Relaxed structures: Ga3Ta on amorphous SiO2

The learned potential PET-MAD made the oxide and the electrode by melting and quenching. DFT then relaxed the atoms toward forces of 0.1 eV/Å.

A periodic stack of oxide and electrode (Ga49O68Si34Ta16), relaxed in r2SCAN:
167
Lattice="10.5 0 0 0 10.5 0 0 0 26.4026" pbc="T T T"
Si 5.217 1.71 0.059
Si 2.068 7.927 0.161
O 6.346 8.342 0.215
O 1.594 6.377 0.289
O 3.814 2.417 0.387
Si 4.873 9.074 0.37
O 8.829 9.467 0.382
O 8.123 3.8 0.594
Si 2.601 3.2 1.105
Si 7.73 8.532 1.085
O 6.301 1.975 1.222
O 1.664 8.896 1.403
O 8.524 7.184 1.597
Si 7.634 2.715 1.768
O 1.612 2.222 1.921
O 4.534 9.228 1.934
O 8.736 1.567 2.151
O 3.223 4.282 2.154
O 7.201 9.241 2.43
Si 1.414 9.485 2.918
O 10.337 9.989 2.919
Si 5.693 9.382 3.009
Si 8.819 6.812 3.146
O 7.226 3.396 3.199
Si 9.411 0.759 3.418
O 2.193 0.319 3.484
Si 1.569 1.844 3.497
O 10.002 5.724 3.614
O 5.685 0.329 3.698
Si 3.358 4.253 3.779
O 2.017 8.275 3.837
O 7.432 6.346 3.853
O 5.414 8.177 4.016
O 0.041 1.766 4.059
O 4.845 3.833 4.227
O 9.477 7.927 4.2
O 2.38 3.023 4.284
O 3.046 5.755 4.338
O 8.248 0.374 4.525
Si 6.361 3.423 4.589
Si 2.554 7.199 4.933
Si 6.666 0.483 4.99
Si 10.162 6.65 5.023
O 6.426 2.02 5.436
Si 7.408 6.057 5.47
O 6.943 4.523 5.626
Si 5.37 8.255 5.62
O 1.121 6.828 5.688
O 3.762 7.863 5.869
O 8.952 6.199 6.044
O 6.079 9.747 5.967
O 6.356 7.085 6.18
Ga 0.149 3.794 7.249
Ga 10.201 9.298 7.833
Ga 10.432 1.328 7.868
Ga 0.606 5.391 9.191
Ga 8.309 5.437 9.182
Ga 8.511 8.172 9.345
Ga 8.872 2.948 9.395
Ga 6.101 0.48 9.509
Ga 5.825 5.257 9.494
Ga 1.031 7.892 9.474
Ga 8.684 0.341 9.639
Ga 5.71 8.147 9.568
Ga 1.218 2.759 9.726
Ga 3.733 1.34 9.841
Ga 3.461 7.019 9.845
Ga 3.287 4.383 9.878
Ga 1.543 0.097 9.987
Ga 5.285 3.562 11.508
Ta 9.538 6.718 11.452
Ta 10.131 9.293 11.571
Ta 10.019 1.704 11.725
Ta 7.932 4.133 11.663
Ta 7.369 9.358 11.673
Ga 6.787 6.682 11.767
Ga 0.162 4.299 11.935
Ta 2.184 8.279 11.966
Ga 4.765 8.843 11.997
Ga 7.132 1.609 12.062
Ta 2.437 2.828 12.244
Ga 2.407 5.626 12.205
Ga 4.333 0.959 12.399
Ga 1.692 0.293 12.781
Ga 8.806 0.141 13.607
Ga 4.187 4.221 13.722
Ta 8.514 7.919 13.669
Ga 8.857 3.032 13.906
Ta 6.668 5.049 13.947
Ga 9.398 5.421 13.957
Ta 0.977 7.051 14.037
Ta 6.116 10.336 14.029
Ga 5.772 7.606 14.187
Ta 3.385 9.236 14.329
Ga 6.006 2.488 14.446
Ta 1.612 4.212 14.571
Ga 0.256 9.417 14.635
Ta 3.135 1.681 14.714
Ta 0.382 1.598 14.805
Ta 3.531 6.429 15.15
Ga 7.985 1.125 15.856
Ga 7.954 6.376 16.105
Ga 7.298 9.091 16.21
Ga 3.769 4.017 16.434
Ga 4.724 0.062 16.578
Ga 7.571 3.775 16.553
Ga 1.868 0.09 16.747
Ga 10.113 3.725 16.691
Ga 5.597 5.695 16.747
Ga 1.196 5.816 16.739
Ga 9.933 7.73 16.696
Ga 2.215 8.147 16.773
Ga 4.963 8.141 17.059
Ga 1.933 2.571 17.223
Ga 9.65 10.169 17.249
Ga 5.493 2.305 17.311
Ga 10.378 1.706 18.343
O 3.141 10.121 20.218
O 3.158 2.484 20.399
O 4.449 4.977 20.395
O 7.67 0.836 20.504
O 4.81 7.73 20.529
O 9.764 9.518 20.684
O 5.632 2.697 20.95
Si 2.775 1.03 21.014
Si 4.336 9.255 20.95
O 5.433 10.468 21.012
Si 4.223 3.512 21.103
O 1.165 0.977 21.175
Si 6.33 1.3 21.319
Si 4.729 6.289 21.353
Si 8.424 10.191 21.376
Si 0.198 10.346 21.78
O 7.361 9.146 22.036
O 6.035 5.84 22.288
O 3.451 6.354 22.369
O 9.365 0.485 22.493
O 3.537 1.028 22.481
O 3.792 8.978 22.459
O 3.69 3.814 22.629
O 6.884 1.539 22.84
O 0.994 9.433 22.837
Si 3.937 10.256 23.436
Si 3.393 5.18 23.498
Si 6.766 9.041 23.565
Si 6.106 6.044 23.948
O 5.521 10.099 23.868
O 6.105 7.652 23.975
Si 7.232 2.042 24.334
O 8.237 3.313 24.341
O 1.974 5.245 24.278
O 8.154 9.171 24.377
Si 1.249 9.694 24.417
O 4.689 5.422 24.489
O 2.759 10.315 24.566
O 7.34 5.554 24.919
O 10.493 0.034 25.022
O 5.811 2.33 25.078
O 1.253 8.315 25.22
O 8.018 1.012 25.306
Si 8.934 10.198 25.346
Si 8.445 4.449 25.491
O 9.985 5.05 25.481
Si 1.122 5.167 25.684
O 3.666 8.145 26.215
O 4.963 0.117 26.292
O 1.651 3.825 26.381

A periodic stack of oxide and electrode (Ga49O68Si34Ta16), relaxed in r2SCAN:
167
Lattice="10.5 0 0 0 10.5 0 0 0 27.3196" pbc="T T T"
O 1.634 6.526 0.164
O 3.816 0.582 0.282
O 2.867 4.222 0.818
O 5.483 9.166 1.078
Si 6.885 8.388 1.209
O 10.242 8.174 1.295
Si 0.733 6.907 1.466
Si 4.434 10.303 1.524
O 8.03 9.468 1.562
O 10.397 5.531 1.71
O 1.89 1.959 2.11
O 10.255 0.213 2.163
Si 2.636 3.425 2.229
Si 9.491 9.287 2.222
O 3.184 9.506 2.181
O 5.167 0.922 2.447
O 6.737 7.256 2.397
O 10.096 2.933 2.605
O 1.655 7.367 2.734
Si 0.452 1.536 2.789
Si 0.083 4.46 2.913
O 4.016 3.178 3.026
O 4.184 7.197 3.104
O 1.685 4.337 3.183
Si 2.936 8.242 3.158
Si 5.671 7.595 3.568
Si 4.753 1.887 3.665
O 9.252 8.727 3.738
O 5.786 9.23 3.881
O 9.849 5.194 4.121
O 0.696 1.091 4.35
O 6.02 2.516 4.493
O 2.821 8.924 4.628
O 3.845 1.018 4.682
O 8.742 2.533 4.794
Si 7.278 3.171 5.196
O 7.471 4.8 5.16
O 5.937 7.261 5.163
Si 9.034 8.616 5.347
Si 8.993 5.42 5.452
Si 6.04 8.9 5.489
Si 3.408 10.179 5.496
Si 0.586 0.452 5.842
O 9.061 7.019 5.784
O 7.586 9.222 5.872
O 10.19 9.59 5.963
O 4.787 9.631 6.253
O 2.103 0.144 6.376
Si 9.281 2.762 6.352
O 9.67 4.348 6.537
O 10.352 1.636 6.749
O 7.629 2.723 6.809
Ga 6.85 3.303 8.698
Ga 5.177 7.183 9.29
Ga 7.204 5.671 9.505
Ga 6.324 9.328 9.729
Ga 4.602 3.11 9.839
Ga 2.791 6.817 10.048
Ga 2.499 9.404 10.034
Ga 7.267 1.366 10.124
Ga 8.757 7.598 10.073
Ga 4.471 0.585 10.171
Ga 1.984 1.709 10.154
Ga 9.995 1.3 10.355
Ga 9.698 3.873 10.467
Ga 0.383 6.21 10.524
Ga 0.025 9.311 10.592
Ga 2.367 4.286 10.752
Ta 4.799 5.427 11.416
Ga 7.223 4.332 11.753
Ta 8.029 9.913 11.778
Ta 4.508 8.228 11.903
Ga 7.077 7.279 12.05
Ta 5.927 2.122 12.485
Ga 1.852 8.857 12.596
Ga 3.633 0.485 12.691
Ta 8.745 2.272 12.688
Ga 1.038 2.173 12.763
Ta 2.343 6.208 12.941
Ta 9.902 7.621 12.949
Ga 10.48 4.751 12.957
Ga 3.737 3.756 13.328
Ga 5.962 10.067 13.463
Ga 9.812 10.23 13.64
Ga 8.178 5.723 13.763
Ga 5.153 6.381 13.888
Ta 6.365 3.912 14.521
Ta 3.758 8.606 14.548
Ta 7.914 8.34 14.755
Ga 2.195 0.526 14.851
Ta 7.655 1.212 14.933
Ta 1.548 3.737 14.97
Ta 4.741 1.663 15.1
Ta 0.889 8.55 15.186
Ga 10.408 1.543 15.302
Ga 9.069 3.678 15.297
Ta 10.357 6.049 15.499
Ga 2.569 6.375 15.604
Ga 5.777 9.654 15.993
Ga 4.083 4.273 16.057
Ga 7.714 5.923 16.312
Ta 5.215 6.94 16.414
Ga 9.118 10.105 16.551
Ga 7.041 2.804 17.037
Ga 2.21 2.225 17.251
Ga 3.024 8.46 17.308
Ga 1.344 4.726 17.524
Ga 9.124 7.741 17.484
Ga 1.018 10.379 17.497
Ga 4.042 0.228 17.774
Ga 6.743 0.542 17.925
Ga 5.938 4.86 17.888
Ga 0.94 7.261 17.928
Ga 6.781 8.394 18.179
Ga 4.634 2.649 18.298
Ga 3.336 6.108 18.711
Ga 4.607 8.151 19.582
O 0.379 3.471 20.158
O 2.629 2.391 21.117
O 6.245 5.958 21.166
O 0.494 0.867 21.319
O 5.14 1.233 21.27
Si 1.027 2.401 21.269
O 8.721 4.575 21.285
Si 10.33 4.435 21.401
O 0.236 8.601 21.399
O 0.41 5.931 21.725
Si 4.087 2.423 21.775
O 4.74 3.88 21.754
Si 7.705 5.685 21.896
O 8.573 7.041 22.033
Si 10.181 7.302 22.217
Si 0.41 10.017 22.218
Si 5.462 5.159 22.407
O 0.461 3.367 22.491
Si 5.112 0.585 22.782
O 4.408 9.635 22.924
O 1.759 9.885 23.116
O 6.92 4.99 23.189
O 9.557 10.048 23.15
O 4.048 1.769 23.29
O 4.378 5.849 23.364
O 6.499 0.662 23.608
O 10.35 7.695 23.818
Si 3.096 9.395 23.879
O 3.026 7.841 24.323
Si 9.427 8.945 24.366
O 7.983 8.259 24.638
O 0.159 1.897 24.707
Si 4.067 6.664 24.73
Si 6.597 0.763 25.237
O 5.473 7.335 25.204
O 3.34 10.267 25.206
O 8.078 1.312 25.646
O 9.864 9.881 25.645
Si 9.69 1.019 25.741
O 5.301 1.609 25.749
Si 6.732 8.229 25.671
O 3.409 5.656 25.838
O 6.335 9.786 25.844
O 2.607 2.144 25.949
Si 1.044 2.552 25.961
Si 3.786 1.049 26.076
O 1.136 4.172 26.184
Si 2.271 5.135 26.897
O 0.014 1.727 27.011
O 7.199 7.666 27.119

A periodic stack of oxide and electrode (Ga49O68Si34Ta16), relaxed in r2SCAN:
167
Lattice="10.5 0 0 0 10.5 0 0 0 27.6495" pbc="T T T"
Si 2.977 6.42 0.133
O 0.715 3.147 0.247
Si 1.602 0.116 0.387
O 1.428 6.568 0.621
Si 0.352 7.788 0.639
O 1.129 9.172 0.885
O 3.845 5.605 1.256
O 6.319 9.37 1.311
Si 3.928 3.97 1.399
O 1.603 1.126 1.644
Si 1.196 2.698 1.742
O 9.741 7.693 1.8
O 2.533 3.528 2.102
O 5.148 3.302 2.205
O 6.972 1.284 2.37
Si 6.826 10.161 2.629
O 10.481 2.909 2.797
Si 6.236 2.542 3.125
O 8.291 9.555 3.101
Si 9.386 8.334 3.243
O 5.553 9.948 3.644
O 7.17 3.735 3.705
O 0.342 8.592 4.007
O 8.665 7.165 4.084
O 3.183 1.029 4.236
O 10.318 5.03 4.325
Si 10.368 3.402 4.35
O 5.614 1.83 4.451
Si 4.7 0.486 4.577
O 4.598 5.323 4.694
O 1.238 2.858 4.991
O 2.281 6.686 4.95
Si 9.414 6.146 5.088
O 9.016 2.965 5.209
Si 7.638 3.91 5.262
Si 1.153 7.853 5.25
Si 2.516 1.971 5.428
Si 3.722 6.356 5.66
O 8.191 5.352 5.785
O 3.725 2.959 5.89
Si 4.711 4.218 5.95
O 10.431 7.042 6.01
O 4.517 10.292 6.028
O 1.989 8.945 6.099
O 6.275 3.759 6.179
O 4.31 7.769 6.162
O 2.087 1.053 6.653
Si 3.543 9.134 6.68
O 3.923 5.297 6.943
Ga 2.305 1.362 8.421
Ga 9.825 4.514 8.486
Ga 3.337 9.569 9.086
Ga 1.605 3.515 9.238
Ga 10.193 6.875 9.35
Ga 7.734 0.464 9.613
Ga 8.079 2.918 9.582
Ga 9.45 9.188 9.779
Ga 5.734 9.601 9.906
Ga 0.732 0.46 10.148
Ga 6.412 5.709 10.3
Ga 3.887 1.233 10.535
Ga 1.903 7.929 10.494
Ga 5.762 3.134 10.6
Ga 8.878 5.204 10.975
Ga 10.128 2.982 11.103
Ga 3.4 3.86 11.122
Ta 1.249 5.356 11.147
Ga 5.962 7.932 11.693
Ga 3.576 6.497 11.86
Ga 6.411 0.85 12.001
Ta 3.697 9.448 12.117
Ga 9.966 7.283 12.217
Ga 1.005 9.671 12.436
Ga 8.696 9.69 12.422
Ta 1.703 1.861 12.474
Ta 7.464 3.415 12.857
Ta 7.56 6.263 13.039
Ta 4.249 2.204 13.337
Ga 5.196 4.823 13.262
Ta 10.242 4.689 13.38
Ga 9.672 2.111 13.459
Ga 2.392 4.417 13.51
Ta 1.773 7.237 13.704
Ta 4.773 7.415 14.053
Ga 5.339 10.166 14.201
Ta 7.703 0.781 14.479
Ga 7.544 8.549 14.542
Ta 2.707 10.02 14.654
Ta 10.433 10.451 14.686
Ga 9.313 6.656 14.976
Ta 1.196 2.612 15.098
Ga 6.044 3.074 15.192
Ta 8.636 3.928 15.407
Ga 6.563 5.823 15.483
Ta 3.812 4.911 15.761
Ga 3.712 1.886 15.891
Ta 1.021 5.458 15.909
Ga 3.014 7.504 16.108
Ga 0.551 8.256 16.103
Ga 9.326 1.558 16.642
Ga 6.144 0.653 16.73
Ga 8.725 9.653 16.928
Ga 1.415 0.767 17.079
Ga 4.798 8.976 17.335
Ga 7.457 7.576 17.539
Ga 2.316 3.558 17.598
Ga 6.955 4.089 17.616
Ga 9.209 5.808 17.711
Ga 5.1 6.432 17.669
Ga 10.391 3.421 17.799
Ga 4.755 3.094 18.183
Ga 2.118 9.172 18.239
Ga 1.496 6.718 18.346
Ga 4.009 0.67 18.421
O 7.98 2.463 20.471
O 10.431 0.83 21.006
O 10.365 3.51 20.973
Si 9.485 2.159 21.173
O 0.442 8.601 21.34
O 1.019 5.923 21.581
O 6.132 1.094 21.788
Si 7.235 2.284 21.958
Si 0.167 10.062 22.037
Si 0.332 4.536 22.123
Si 1.018 7.397 22.294
O 8.726 2.026 22.632
O 2.497 7.883 22.78
O 9.252 9.889 22.775
O 4.156 9.963 22.793
O 6.536 3.35 22.989
O 1.476 10.273 23.024
Si 5.459 0.363 23.095
O 1.347 3.695 23.078
O 9.564 4.978 23.066
Si 2.786 9.351 23.438
O 0.076 7.283 23.624
O 6.701 10.001 23.679
Si 8.287 10.001 24.045
O 5 1.558 24.103
Si 9.964 5.944 24.326
Si 5.848 2.92 24.422
Si 1.207 3.72 24.696
O 8.661 0.78 24.937
O 8.541 8.71 24.923
O 4.975 4.127 25.033
O 3.002 9.192 25.041
O 0.685 5.208 25.105
O 0.134 2.682 25.278
O 8.739 6.232 25.338
O 2.596 3.29 25.355
O 6.852 2.52 25.617
Si 3.753 4.117 26.098
Si 8.663 7.67 26.11
Si 7.886 1.434 26.188
O 3.199 5.6 26.397
O 5.275 9.369 26.415
Si 3.68 9.221 26.523
Si 10.477 2.197 26.807
O 0.566 0.692 26.934
O 10.07 7.825 26.881
O 7.327 0.202 27.046
O 8.907 2.219 27.148
O 7.409 7.951 27.086
O 3.475 7.902 27.428
Si 6.574 9.325 27.374
O 3.062 10.468 27.351
O 4.089 3.411 27.517

A periodic stack of oxide and electrode (Ga49O68Si34Ta16), relaxed in r2SCAN:
167
Lattice="10.5 0 0 0 10.5 0 0 0 26.6505" pbc="T T T"
Si 7.75 3.899 0.218
O 6.469 4.886 0.197
Si 4.934 5.325 0.492
O 0.528 2.733 0.643
O 3.08 1.955 0.73
O 9.115 4.645 0.662
O 9.052 9.485 1.085
O 1.115 5.256 1.234
O 7.549 2.685 1.282
Si 10.479 4.1 1.332
O 4.79 6.722 1.309
Si 3.785 7.99 1.308
O 4.29 4.191 1.442
Si 3.928 2.691 1.882
O 2.343 7.533 1.885
O 10.174 7.297 2.008
O 5.268 1.814 2.082
Si 1.106 6.559 2.207
O 4.407 9.17 2.218
Si 9.51 8.704 2.426
Si 6.755 2.189 2.606
O 10.199 3.881 2.922
O 2.962 2.806 3.173
O 8.159 8.616 3.31
O 0.158 9.406 3.326
O 7.59 1.012 3.395
O 6.533 3.358 3.724
O 1.12 5.98 3.734
O 7.383 6.104 3.687
Si 4.649 9.351 3.79
O 0.823 1.299 3.88
Si 0.269 4.68 4.224
Si 7.221 7.665 4.195
O 5.076 0.346 4.252
O 5.73 8.25 4.279
Si 1.971 2.349 4.35
O 3.222 9.225 4.553
Si 0.304 10.424 4.568
Si 8.007 0.844 4.989
O 1.261 3.656 5
O 9.515 5.139 5.14
O 9.361 0.068 5.236
Si 8.009 5.712 5.176
Si 6.74 3.215 5.332
O 2.834 1.486 5.404
O 8.107 2.363 5.559
O 7.853 7.273 5.685
Si 2.854 10.367 5.672
Si 5.386 0.707 5.837
O 1.273 10.007 5.829
O 6.894 0.096 5.931
O 6.999 4.685 5.934
O 5.517 2.338 5.976
O 4.197 10.396 6.65
Ga 10.392 3.975 8.185
Ga 3.703 6.186 8.652
Ga 5.906 4.892 8.861
Ga 8.636 5.987 8.999
Ga 0.664 6.535 9.164
Ga 5.866 1.104 9.322
Ga 6.516 7.448 9.272
Ga 4.811 9.168 9.409
Ga 3.554 2.5 9.462
Ga 0.435 9.137 9.535
Ga 9.341 0.59 9.745
Ga 7.965 3.468 9.743
Ga 0.972 2.241 9.761
Ga 2.536 0.113 9.99
Ta 2.679 7.827 10.528
Ta 2.23 4.794 10.66
Ga 9.991 4.97 10.988
Ta 5.448 3.403 11.149
Ga 4.757 6.103 11.08
Ga 9.4 8.272 11.433
Ta 7.488 1.333 11.572
Ta 7.466 6.277 11.601
Ga 6.929 9.066 11.67
Ta 4.841 0.287 11.793
Ga 10.288 1.626 12.108
Ta 2.623 1.93 12.268
Ga 8.054 3.794 12.48
Ga 2.364 9.687 12.503
Ga 2.067 6.584 12.82
Ga 3.515 4.318 12.907
Ta 4.636 8.136 12.924
Ta 0.728 3.983 13.26
Ga 9.562 6.318 13.294
Ga 8.996 10.149 13.392
Ga 5.79 5.281 13.48
Ga 0.341 8.53 13.647
Ta 5.528 2.542 13.669
Ga 7.127 7.428 14.106
Ga 6.636 0.184 14.185
Ta 3.919 0.316 14.429
Ta 0.974 0.715 14.406
Ta 8.665 2.049 14.385
Ga 2.738 2.759 14.788
Ga 3.808 6.188 14.878
Ta 8.157 4.705 14.983
Ta 2.64 8.508 15.054
Ta 0.902 6.029 15.216
Ga 5.437 8.808 15.415
Ga 0.189 3.352 15.773
Ga 5.79 4.938 16.199
Ga 6.688 2.428 16.253
Ga 8.599 7.11 16.253
Ga 0.218 8.755 16.261
Ga 2.31 0.68 16.749
Ga 10.001 0.765 16.806
Ga 4.257 2.463 16.839
Ga 2.855 4.7 16.896
Ga 9.613 5.074 17.466
Ga 8.717 2.732 17.648
Ga 6.595 8.406 17.641
Ga 4.088 9.513 17.585
Ga 4.645 6.712 17.728
Ga 2.213 7.468 17.671
Ga 8.936 9.206 18.155
Ga 10.425 7.157 18.595
O 5.165 3.927 19.675
O 2.844 2.18 20.61
O 0.047 3.173 20.732
O 7.698 3.161 20.714
Si 3.934 3.451 20.706
Si 6.278 3.955 20.935
O 2.626 4.479 20.875
O 9.242 0.956 21.128
Si 1.626 3.179 21.199
Si 9.111 2.573 21.326
O 0.173 9.047 21.264
O 6.63 5.475 21.404
O 8.841 6.902 21.534
O 5.09 3.312 21.913
Si 9.961 10.34 22.042
Si 9.809 8.001 22.212
Si 7.608 6.278 22.414
O 1.527 2.939 22.798
O 8.954 2.818 22.916
O 8.971 9.297 22.856
O 0.441 0.545 23.117
O 6.983 7.548 23.193
O 0.145 7.208 23.346
O 8.139 5.248 23.531
O 2.43 5.175 23.597
Si 1.47 3.954 24.035
Si 8.894 3.935 24.081
O 3.593 7.425 24.105
O 5.314 9.421 24.262
O 10.433 4.316 24.413
Si 6.637 8.435 24.499
Si 0.718 0.082 24.649
O 1.371 9.109 24.623
Si 2.969 6.102 24.787
Si 0.633 7.681 24.828
Si 4.448 8.332 25.125
O 8.071 3.372 25.356
O 2.168 3.471 25.398
O 7.69 9.233 25.382
O 9.846 0.069 25.495
O 1.694 1.023 25.468
O 1.612 6.622 25.533
O 5.805 7.465 25.527
O 4.024 5.433 25.8
O 9.867 7.91 25.795
Si 9.095 9.298 26.135
Si 1.839 2.291 26.434
O 3.628 8.646 26.476

A periodic stack of oxide and electrode (Ga49O68Si34Ta16), relaxed in r2SCAN:
167
Lattice="10.5 0 0 0 10.5 0 0 0 27.5393" pbc="T T T"
Si 0.023 6.238 0.168
O 0.666 1.946 0.361
Si 10.229 3.29 0.524
O 3.93 8.182 0.62
O 6.666 9.741 0.653
O 0.263 4.775 0.84
O 0.182 9.878 0.882
O 10.051 7.324 1.28
Si 4.904 5.261 1.414
O 3.414 5.868 1.63
O 6.143 6.373 1.572
O 9.138 3.038 1.706
Si 3.252 7.48 1.901
Si 0.278 8.634 1.927
O 5.658 0.944 2.206
O 1.794 8.117 2.169
Si 6.777 10.224 2.165
O 8.272 0.285 2.464
O 5.486 4.437 2.736
O 8.151 5.135 3.024
Si 6.622 5.644 2.984
Si 8.937 3.725 3.164
O 4.11 7.74 3.216
O 6.496 9.012 3.225
O 10.094 9.163 3.316
Si 4.847 1.198 3.56
Si 9.353 0.084 3.671
O 0.047 1.21 3.833
O 3.468 2.002 3.875
O 10.396 3.829 3.905
Si 5.452 8.029 4.044
O 8.05 2.781 4.12
O 4.452 10.209 4.07
O 6.306 6.638 4.215
O 5.886 1.758 4.651
Si 0.241 2.521 4.828
O 8.459 0.314 5.038
Si 3.033 1.844 5.475
Si 8.238 1.892 5.483
O 1.655 2.624 5.572
O 4.87 8.368 5.572
Si 4.341 9.899 5.672
O 2.941 0.247 5.948
O 9.674 2.396 6.047
Si 5.648 1.73 6.271
O 4.213 2.502 6.427
O 5.423 0.158 6.626
O 7.146 2.203 6.664
Ga 8.26 0.995 9.258
Ga 5.946 4.206 9.341
Ga 9.787 5.908 9.363
Ga 10.104 9.713 9.411
Ga 8.596 3.604 9.493
Ga 4.284 7.02 9.468
Ga 1.721 6.26 9.658
Ga 7.313 6.773 9.688
Ga 5.268 1.651 9.83
Ga 4.515 9.657 9.88
Ga 7.121 9.342 10.187
Ga 2.021 10.088 10.172
Ga 3.414 4.167 10.262
Ga 0.754 3.814 10.453
Ga 0.125 1.402 10.739
Ga 9.542 7.868 11.118
Ga 7.343 2.24 11.524
Ga 5.63 5.849 11.522
Ga 1.734 7.883 11.787
Ga 3.308 1.177 12.125
Ga 4.433 8.161 12.125
Ga 7.951 4.804 12.153
Ta 8.707 0.016 12.285
Ta 4.962 3.251 12.417
Ta 0.248 5.66 12.572
Ta 5.842 10.43 12.552
Ga 2.113 3.421 12.782
Ta 7.36 7.74 12.882
Ta 9.815 2.965 12.975
Ta 0.966 10.453 13.018
Ta 3.462 5.801 13.16
Ga 9.928 8.292 13.64
Ga 6.068 5.185 14.092
Ga 3.517 10.028 14.085
Ta 7.328 2.611 14.154
Ta 2.118 7.834 14.423
Ta 8.867 5.477 14.625
Ta 5.24 7.828 14.621
Ga 9.503 0.857 14.711
Ga 7.257 10.077 14.691
Ga 5.038 1.451 14.753
Ga 1.255 2.13 14.91
Ga 3.646 3.592 14.906
Ta 1.206 4.893 15.004
Ga 7.791 7.757 15.633
Ta 1.037 9.967 15.826
Ga 3.606 6.098 15.92
Ga 10.339 7.576 16.125
Ta 9.457 3.258 16.163
Ga 6.857 4.17 16.392
Ga 3.504 8.917 16.715
Ga 3.041 1.029 16.882
Ga 7.057 1.635 17.007
Ta 8.77 10.075 16.966
Ga 6.057 9.159 17.2
Ga 4.774 2.765 17.41
Ga 1.614 3.34 17.448
Ga 10.462 5.427 17.458
Ga 5.65 6.471 17.523
Ga 0.076 1.331 17.721
Ga 1.903 7.084 18.086
Ga 8.089 5.315 18.159
Ga 3.598 4.939 18.269
Ga 8.084 7.835 18.346
Ga 0.142 8.94 18.523
O 8.115 4.449 20.24
O 0.057 3.012 20.69
O 0.011 5.745 20.676
Si 9.68 4.357 20.911
O 1.242 0.595 21.635
O 1.29 8.218 21.724
Si 7.494 4.767 21.807
Si 0.34 1.953 21.924
O 7.419 6.376 21.93
Si 0.706 6.664 21.884
O 8.371 8.797 21.988
O 9.348 1.231 22.108
O 6.163 4.046 22.348
O 8.949 4.275 22.412
O 1.845 5.609 22.391
Si 1.148 9.682 22.502
Si 8.834 10.248 22.645
Si 8.419 7.355 22.773
O 9.954 6.849 22.875
O 1.111 2.995 23.012
O 3.629 3.779 23.25
O 10.224 9.736 23.326
O 7.434 0.068 23.364
Si 2.083 4.312 23.37
Si 5.2 3.51 23.582
O 2.203 9.884 23.709
O 5.553 1.929 23.819
O 7.94 7.192 24.305
Si 6.833 1.119 24.41
O 8.046 2.157 24.744
O 1.835 5.058 24.831
O 5.578 4.282 24.939
O 1.318 7.841 24.961
Si 1.767 9.416 25.206
Si 2.031 6.498 25.591
O 6.556 0.289 25.774
O 3.608 6.853 25.773
Si 8.126 6.946 25.894
O 0.72 10.43 25.951
O 5.557 8.47 26.133
O 3.101 9.439 26.103
Si 8.369 2.384 26.311
Si 6.195 4.459 26.421
O 7.042 5.837 26.38
O 9.528 6.332 26.432
O 8.055 8.474 26.463
O 9.552 3.439 26.586
Si 4.049 8.213 26.559
Si 6.752 9.421 26.64
O 7.028 3.124 26.877
O 8.968 0.976 26.954
O 1.495 6.523 27.116
Si 0.029 0.536 27.306
O 4.995 4.559 27.51
